Relaxed structures from a DFT study of the reaction Ge2H6(g) → GeH3* + GeH3* (dissociative adsorption; GeH3 goes to the Ga atom and GeH3 to the Si atom) at the two atoms of one dimer (bare Si and bare Ga) on otherwise H-covered Si(001)-2×1

They can include metastable forms and reference structures, such as a clean host or a free molecule. Learned potentials proposed many of the starting structures, and made any amorphous part.

A slab (GaGe2H52Si111, net moment 1 μB), relaxed in r2SCAN+rVV10 with the first 64 atoms held:
166
Lattice="15.3748 0 0 0 15.3748 0 0 0 27.5" pbc="T T F"
H 1.922 0.789 6
H 5.766 0.789 6
H 9.609 0.789 6
H 13.453 0.789 6
H 1.922 3.055 6
H 5.766 3.055 6
H 9.609 3.055 6
H 13.453 3.055 6
H 1.922 4.633 6
H 5.766 4.633 6
H 9.609 4.633 6
H 13.453 4.633 6
H 1.922 6.899 6
H 5.766 6.899 6
H 9.609 6.899 6
H 13.453 6.899 6
H 1.922 8.476 6
H 5.766 8.476 6
H 9.609 8.476 6
H 13.453 8.476 6
H 1.922 10.742 6
H 5.766 10.742 6
H 9.609 10.742 6
H 13.453 10.742 6
H 1.922 12.32 6
H 5.766 12.32 6
H 9.609 12.32 6
H 13.453 12.32 6
H 1.922 14.586 6
H 5.766 14.586 6
H 9.609 14.586 6
H 13.453 14.586 6
Si 1.922 1.922 6.968
Si 5.766 1.922 6.968
Si 9.609 1.922 6.968
Si 13.453 1.922 6.968
Si 1.922 5.766 6.968
Si 5.766 5.766 6.968
Si 9.609 5.766 6.968
Si 13.453 5.766 6.968
Si 1.922 9.609 6.968
Si 5.766 9.609 6.968
Si 9.609 9.609 6.968
Si 13.453 9.609 6.968
Si 1.922 13.453 6.968
Si 5.766 13.453 6.968
Si 9.609 13.453 6.968
Si 13.453 13.453 6.968
Si 0 1.922 8.327
Si 3.844 1.922 8.327
Si 7.687 1.922 8.327
Si 11.531 1.922 8.327
Si 0 5.766 8.327
Si 3.844 5.766 8.327
Si 7.687 5.766 8.327
Si 11.531 5.766 8.327
Si 0 9.609 8.327
Si 3.844 9.609 8.327
Si 7.687 9.609 8.327
Si 11.531 9.609 8.327
Si 0 13.453 8.327
Si 3.844 13.453 8.327
Si 7.687 13.453 8.327
Si 11.531 13.453 8.327
Si 3.874 0 9.682
Si 7.651 0 9.68
Si 11.565 0 9.682
Si 15.342 0 9.683
Si 3.876 3.843 9.682
Si 7.656 3.845 9.685
Si 11.561 3.845 9.687
Si 15.346 3.841 9.678
Si 3.878 7.687 9.684
Si 7.663 7.687 9.694
Si 11.559 7.687 9.691
Si 15.337 7.687 9.688
Si 3.876 11.532 9.681
Si 7.656 11.531 9.684
Si 11.561 11.53 9.686
Si 15.347 11.535 9.677
Si 9.607 15.372 10.948
Si 1.921 0 10.958
Si 1.922 3.843 10.957
Si 9.606 3.852 10.968
Si 1.921 7.687 10.956
Si 9.613 7.685 10.987
Si 1.923 11.533 10.956
Si 9.605 11.524 10.966
Si 5.762 -0.001 11.122
Si 13.454 0 11.123
Si 5.763 3.842 11.121
Si 13.46 3.837 11.114
Si 5.767 7.687 11.128
Si 13.447 7.686 11.134
Si 5.763 11.534 11.12
Si 13.462 11.541 11.111
Si 1.92 1.922 12.274
Si 9.606 1.917 12.263
Si 1.922 5.765 12.273
Si 9.617 5.765 12.317
Si 1.925 9.61 12.271
Si 9.615 9.608 12.309
Si 1.921 13.453 12.273
Si 9.606 13.455 12.268
Si 5.761 1.92 12.52
Si 13.453 1.92 12.523
Si 13.459 5.745 12.52
Si 5.761 5.759 12.524
Si 5.762 9.617 12.522
Si 13.466 9.631 12.51
Si 5.763 13.453 12.523
Si 13.453 13.455 12.524
Si 0.107 1.921 13.767
Si 3.734 1.922 13.766
Si 7.792 1.914 13.753
Si 11.418 1.902 13.755
Si 11.463 5.695 13.791
Si 0.109 5.762 13.764
Si 3.733 5.764 13.765
Si 7.768 5.772 13.794
Si 0.112 9.615 13.76
Si 3.735 9.612 13.764
Si 7.77 9.602 13.789
Si 11.468 9.692 13.77
Si 0.108 13.454 13.766
Si 3.734 13.454 13.766
Si 7.794 13.453 13.761
Si 11.419 13.471 13.76
Ga 10.74 7.702 14.826
Si 0.718 0 14.986
Si 3.126 0 14.986
Si 8.4 -0.001 14.981
Si 10.807 0 14.981
Si 0.718 3.843 14.986
Si 3.127 3.843 14.986
Si 8.39 3.829 14.981
Si 10.8 3.794 14.985
Si 0.716 7.69 14.976
Si 3.126 7.689 14.982
Si 8.313 7.69 15.029
Si 0.719 11.533 14.985
Si 3.127 11.532 14.986
Si 8.399 11.536 14.987
Si 10.807 11.574 14.988
H 0.183 0 16.381
H 3.661 0.001 16.38
H 7.863 0.003 16.375
H 11.347 0.004 16.374
H 0.181 3.845 16.381
H 3.662 3.843 16.381
H 7.853 3.791 16.375
H 11.332 3.765 16.383
H 0.183 7.694 16.374
H 3.653 7.689 16.379
H 0.182 11.528 16.379
H 3.662 11.532 16.38
H 7.872 11.557 16.385
H 11.342 11.575 16.383
H 11.6 7.989 16.535
H 13.117 6.047 16.816
H 9.332 5.426 17.621
Ge 12.185 6.969 17.589
H 12.988 7.879 18.513
Ge 10.324 5.905 18.666
H 10.825 4.73 19.494
H 9.661 6.93 19.576

A slab (GaGe2H52Si111, net moment 1 μB), relaxed in r2SCAN+rVV10 with the first 64 atoms held:
166
Lattice="15.3748 0 0 0 15.3748 0 0 0 27.5" pbc="T T F"
H 1.922 0.789 6
H 5.766 0.789 6
H 9.609 0.789 6
H 13.453 0.789 6
H 1.922 3.055 6
H 5.766 3.055 6
H 9.609 3.055 6
H 13.453 3.055 6
H 1.922 4.633 6
H 5.766 4.633 6
H 9.609 4.633 6
H 13.453 4.633 6
H 1.922 6.899 6
H 5.766 6.899 6
H 9.609 6.899 6
H 13.453 6.899 6
H 1.922 8.476 6
H 5.766 8.476 6
H 9.609 8.476 6
H 13.453 8.476 6
H 1.922 10.742 6
H 5.766 10.742 6
H 9.609 10.742 6
H 13.453 10.742 6
H 1.922 12.32 6
H 5.766 12.32 6
H 9.609 12.32 6
H 13.453 12.32 6
H 1.922 14.586 6
H 5.766 14.586 6
H 9.609 14.586 6
H 13.453 14.586 6
Si 1.922 1.922 6.968
Si 5.766 1.922 6.968
Si 9.609 1.922 6.968
Si 13.453 1.922 6.968
Si 1.922 5.766 6.968
Si 5.766 5.766 6.968
Si 9.609 5.766 6.968
Si 13.453 5.766 6.968
Si 1.922 9.609 6.968
Si 5.766 9.609 6.968
Si 9.609 9.609 6.968
Si 13.453 9.609 6.968
Si 1.922 13.453 6.968
Si 5.766 13.453 6.968
Si 9.609 13.453 6.968
Si 13.453 13.453 6.968
Si 0 1.922 8.327
Si 3.844 1.922 8.327
Si 7.687 1.922 8.327
Si 11.531 1.922 8.327
Si 0 5.766 8.327
Si 3.844 5.766 8.327
Si 7.687 5.766 8.327
Si 11.531 5.766 8.327
Si 0 9.609 8.327
Si 3.844 9.609 8.327
Si 7.687 9.609 8.327
Si 11.531 9.609 8.327
Si 0 13.453 8.327
Si 3.844 13.453 8.327
Si 7.687 13.453 8.327
Si 11.531 13.453 8.327
Si 3.876 -0.001 9.681
Si 7.653 -0.001 9.68
Si 11.564 0 9.683
Si 15.341 0 9.683
Si 3.875 3.842 9.68
Si 7.661 3.846 9.686
Si 11.562 3.846 9.689
Si 15.344 3.841 9.68
Si 3.876 7.687 9.684
Si 7.664 7.687 9.693
Si 11.56 7.687 9.692
Si 15.335 7.686 9.689
Si 3.873 11.533 9.679
Si 7.654 11.532 9.681
Si 11.561 11.53 9.686
Si 15.344 11.534 9.678
Si 9.607 0.001 10.951
Si 1.922 3.841 10.955
Si 9.61 3.857 10.976
Si 1.92 7.685 10.958
Si 9.614 7.687 10.987
Si 1.921 11.531 10.955
Si 9.602 11.528 10.964
Si 1.921 15.372 10.955
Si 13.454 0 11.125
Si 5.764 3.838 11.114
Si 13.46 3.839 11.121
Si 5.766 7.688 11.123
Si 13.447 7.683 11.14
Si 5.761 11.537 11.114
Si 13.46 11.538 11.115
Si 5.764 15.372 11.119
Si 1.924 1.918 12.269
Si 9.607 1.92 12.269
Si 1.923 5.761 12.274
Si 9.629 5.774 12.326
Si 1.922 9.609 12.27
Si 9.613 9.613 12.302
Si 1.92 13.451 12.273
Si 9.605 13.457 12.269
Si 5.767 1.917 12.516
Si 13.453 1.921 12.527
Si 13.46 5.746 12.534
Si 5.762 5.756 12.51
Si 5.757 9.621 12.511
Si 13.458 9.627 12.518
Si 5.763 13.453 12.521
Si 13.451 13.454 12.526
Si 0.113 1.916 13.763
Si 3.741 1.915 13.758
Si 7.792 1.917 13.758
Si 11.418 1.903 13.762
Si 11.468 5.701 13.821
Si 0.116 5.754 13.775
Si 3.742 5.761 13.756
Si 7.763 5.769 13.78
Si 0.109 9.612 13.762
Si 3.736 9.613 13.758
Si 7.761 9.61 13.774
Si 11.455 9.684 13.775
Si 0.108 13.451 13.767
Si 3.735 13.451 13.764
Si 7.792 13.456 13.761
Si 11.417 13.47 13.763
Ga 10.698 7.705 14.838
Si 8.398 0 14.984
Si 10.806 0 14.985
Si 0.745 3.829 14.983
Si 3.148 3.838 14.976
Si 8.385 3.837 14.983
Si 10.792 3.794 14.995
Si 0.734 7.688 14.97
Si 3.14 7.686 14.973
Si 8.276 7.692 15.008
Si 0.72 11.529 14.986
Si 3.128 11.53 14.985
Si 8.392 11.536 14.983
Si 10.8 11.571 14.987
Si 0.722 15.372 14.985
Si 3.13 15.373 14.983
H 0.187 0.001 16.38
H 3.666 0 16.377
H 7.86 0.001 16.377
H 11.345 0.001 16.378
H 0.239 3.802 16.388
H 3.682 3.838 16.371
H 7.856 3.816 16.379
H 11.304 3.765 16.398
H 13.653 5.404 16.368
H 0.224 7.701 16.375
H 3.664 7.687 16.371
H 0.184 11.525 16.381
H 3.665 11.528 16.378
H 7.864 11.552 16.38
H 11.331 11.57 16.385
H 11.106 7.86 16.723
H 13.231 9.134 16.755
Ge 12.428 8.111 17.544
Ge 13.468 5.964 17.77
H 14.815 6.093 18.466
H 12.55 5.056 18.576
H 11.91 8.728 18.839

A slab (GaGe2H52Si111, net moment 1 μB), relaxed in r2SCAN+rVV10 with the first 64 atoms held:
166
Lattice="15.3748 0 0 0 15.3748 0 0 0 27.5" pbc="T T F"
H 1.922 0.789 6
H 5.766 0.789 6
H 9.609 0.789 6
H 13.453 0.789 6
H 1.922 3.055 6
H 5.766 3.055 6
H 9.609 3.055 6
H 13.453 3.055 6
H 1.922 4.633 6
H 5.766 4.633 6
H 9.609 4.633 6
H 13.453 4.633 6
H 1.922 6.899 6
H 5.766 6.899 6
H 9.609 6.899 6
H 13.453 6.899 6
H 1.922 8.476 6
H 5.766 8.476 6
H 9.609 8.476 6
H 13.453 8.476 6
H 1.922 10.742 6
H 5.766 10.742 6
H 9.609 10.742 6
H 13.453 10.742 6
H 1.922 12.32 6
H 5.766 12.32 6
H 9.609 12.32 6
H 13.453 12.32 6
H 1.922 14.586 6
H 5.766 14.586 6
H 9.609 14.586 6
H 13.453 14.586 6
Si 1.922 1.922 6.968
Si 5.766 1.922 6.968
Si 9.609 1.922 6.968
Si 13.453 1.922 6.968
Si 1.922 5.766 6.968
Si 5.766 5.766 6.968
Si 9.609 5.766 6.968
Si 13.453 5.766 6.968
Si 1.922 9.609 6.968
Si 5.766 9.609 6.968
Si 9.609 9.609 6.968
Si 13.453 9.609 6.968
Si 1.922 13.453 6.968
Si 5.766 13.453 6.968
Si 9.609 13.453 6.968
Si 13.453 13.453 6.968
Si 0 1.922 8.327
Si 3.844 1.922 8.327
Si 7.687 1.922 8.327
Si 11.531 1.922 8.327
Si 0 5.766 8.327
Si 3.844 5.766 8.327
Si 7.687 5.766 8.327
Si 11.531 5.766 8.327
Si 0 9.609 8.327
Si 3.844 9.609 8.327
Si 7.687 9.609 8.327
Si 11.531 9.609 8.327
Si 0 13.453 8.327
Si 3.844 13.453 8.327
Si 7.687 13.453 8.327
Si 11.531 13.453 8.327
Si 3.876 -0.001 9.681
Si 7.653 -0.001 9.68
Si 11.565 0 9.683
Si 15.341 0 9.683
Si 3.876 3.842 9.68
Si 7.662 3.846 9.686
Si 11.563 3.846 9.688
Si 15.345 3.841 9.68
Si 3.876 7.687 9.684
Si 7.664 7.686 9.692
Si 11.56 7.686 9.692
Si 15.336 7.686 9.689
Si 3.873 11.533 9.68
Si 7.654 11.532 9.681
Si 11.561 11.53 9.686
Si 15.344 11.534 9.678
Si 9.607 0.001 10.951
Si 1.923 3.841 10.956
Si 9.611 3.858 10.975
Si 1.92 7.685 10.958
Si 9.614 7.687 10.987
Si 1.921 11.531 10.956
Si 9.603 11.529 10.961
Si 1.922 15.371 10.955
Si 13.454 0 11.126
Si 5.764 3.838 11.114
Si 13.46 3.839 11.121
Si 5.766 7.688 11.122
Si 13.447 7.683 11.14
Si 5.761 11.537 11.114
Si 13.46 11.538 11.115
Si 5.765 15.372 11.119
Si 1.925 1.918 12.27
Si 9.608 1.921 12.268
Si 1.924 5.761 12.274
Si 9.628 5.774 12.326
Si 1.921 9.609 12.271
Si 9.611 9.615 12.299
Si 1.92 13.451 12.273
Si 9.606 13.457 12.269
Si 5.767 1.917 12.516
Si 13.453 1.921 12.527
Si 13.46 5.746 12.534
Si 5.762 5.756 12.51
Si 5.756 9.621 12.511
Si 13.458 9.627 12.517
Si 5.763 13.453 12.522
Si 13.452 13.454 12.526
Si 0.113 1.916 13.763
Si 3.741 1.914 13.758
Si 7.793 1.917 13.757
Si 11.418 1.904 13.762
Si 11.469 5.702 13.821
Si 0.116 5.753 13.774
Si 3.743 5.761 13.756
Si 7.763 5.767 13.781
Si 0.108 9.611 13.764
Si 3.736 9.613 13.758
Si 7.761 9.611 13.774
Si 11.453 9.684 13.769
Si 0.108 13.451 13.768
Si 3.735 13.451 13.764
Si 7.793 13.455 13.761
Si 11.418 13.47 13.763
Ga 10.7 7.708 14.838
Si 8.399 0 14.983
Si 10.806 0 14.984
Si 0.745 3.829 14.984
Si 3.148 3.837 14.976
Si 8.386 3.836 14.984
Si 10.793 3.795 14.995
Si 0.736 7.686 14.97
Si 3.142 7.685 14.973
Si 8.277 7.692 15.006
Si 0.72 11.529 14.987
Si 3.128 11.53 14.985
Si 8.394 11.536 14.984
Si 10.802 11.569 14.985
Si 0.722 15.372 14.986
Si 3.13 15.372 14.984
H 0.187 0.001 16.38
H 3.666 0 16.377
H 7.86 0.002 16.376
H 11.345 0.002 16.378
H 0.238 3.804 16.388
H 3.683 3.837 16.371
H 7.855 3.814 16.38
H 11.305 3.767 16.398
H 13.644 5.376 16.432
H 0.23 7.697 16.377
H 3.667 7.686 16.371
H 0.184 11.526 16.382
H 3.665 11.529 16.379
H 7.866 11.551 16.382
H 11.335 11.564 16.382
H 13.259 9.115 16.631
H 11.116 7.869 16.713
Ge 12.46 8.15 17.493
Ge 13.468 5.998 17.809
H 14.815 6.135 18.501
H 12.533 5.143 18.653
H 11.975 8.847 18.759
